Relaxed structures: CdI2 on PbFI

In the stack, the two sheets are strained by up to about 3% to share a cell.

The stack (Cd12F22I46Pb22), relaxed in r2SCAN+rVV10:
102
Lattice="12.9784 0 0 -4.1025 14.6251 0 0 0 27.419" pbc="T T F"
I 4.533 0.665 6.981
I 0.621 1.994 6.98
I 9.685 3.324 6.98
I 5.774 4.654 6.98
I 1.861 5.983 6.981
I -2.052 7.313 6.98
I 7.015 8.643 6.982
I 3.102 9.971 6.98
I -0.81 11.301 6.98
I 8.255 12.631 6.981
I 4.343 13.96 6.98
Pb 11.023 0.666 8.605
Pb 7.111 1.995 8.605
Pb 3.196 3.325 8.606
Pb -0.715 4.653 8.606
Pb 8.352 5.983 8.607
Pb 4.437 7.312 8.606
Pb 0.525 8.641 8.606
Pb 9.591 9.971 8.607
Pb 5.678 11.301 8.605
Pb 1.766 12.631 8.606
Pb -2.147 13.961 8.607
F 6.489 0 10.059
F 12.975 0.001 10.063
F 2.578 1.332 10.058
F 9.064 1.33 10.071
F 5.154 2.659 10.071
F 11.642 2.66 10.06
F 1.24 3.989 10.065
F 7.728 3.988 10.059
F 3.821 5.321 10.062
F 10.307 5.319 10.069
F -0.094 6.642 10.059
F 6.394 6.645 10.074
F 2.484 7.981 10.072
F 8.97 7.979 10.059
F -1.428 9.304 10.066
F 5.059 9.305 10.062
F 1.148 10.633 10.055
F 7.634 10.637 10.065
F -2.768 11.967 10.055
F 3.722 11.967 10.071
F -0.188 13.295 10.066
F 6.297 13.298 10.059
Pb 4.536 0.669 11.519
Pb 0.618 2 11.524
Pb 9.689 3.323 11.526
Pb 5.774 4.653 11.525
Pb 1.861 5.982 11.527
Pb -2.05 7.307 11.521
Pb 7.009 8.64 11.52
Pb 3.102 9.97 11.523
Pb -0.807 11.3 11.514
Pb 8.25 12.633 11.517
Pb 4.345 13.962 11.523
I 8.366 5.981 13.146
I 0.528 8.623 13.134
I 9.605 9.975 13.1
I 1.752 12.617 13.138
I -2.159 13.97 13.105
I 11.019 0.677 13.153
I 7.1 1.989 13.161
I 3.186 3.33 13.151
I -0.713 4.65 13.154
I 4.446 7.316 13.165
I 5.686 11.312 13.152
I 0.349 2.598 16.951
I 4.682 2.601 16.974
I 9.012 2.616 16.959
I 2.552 6.258 16.953
I 6.875 6.264 16.977
I 11.212 6.275 16.961
I 0.456 9.938 16.983
I 4.772 9.91 16.971
I 9.096 9.917 17.01
I -1.635 13.567 17.006
I 2.697 13.589 16.983
I 7.009 13.563 16.968
Cd 0.308 0.172 18.691
Cd 4.641 0.17 18.697
Cd 8.962 0.171 18.689
Cd 2.529 3.827 18.684
Cd 6.855 3.824 18.687
Cd 11.18 3.823 18.682
Cd 0.422 7.482 18.686
Cd 4.749 7.482 18.688
Cd 9.075 7.478 18.694
Cd -1.684 11.136 18.703
Cd 2.641 11.137 18.693
Cd 6.963 11.142 18.695
I 2.49 1.395 20.406
I 6.822 1.393 20.409
I 11.143 1.388 20.401
I 0.382 5.043 20.398
I 4.707 5.045 20.404
I 9.038 5.045 20.402
I -1.718 8.7 20.41
I 2.602 8.696 20.404
I 6.927 8.701 20.411
I 0.505 12.36 20.415
I 4.825 12.356 20.407
I 9.15 12.363 20.414
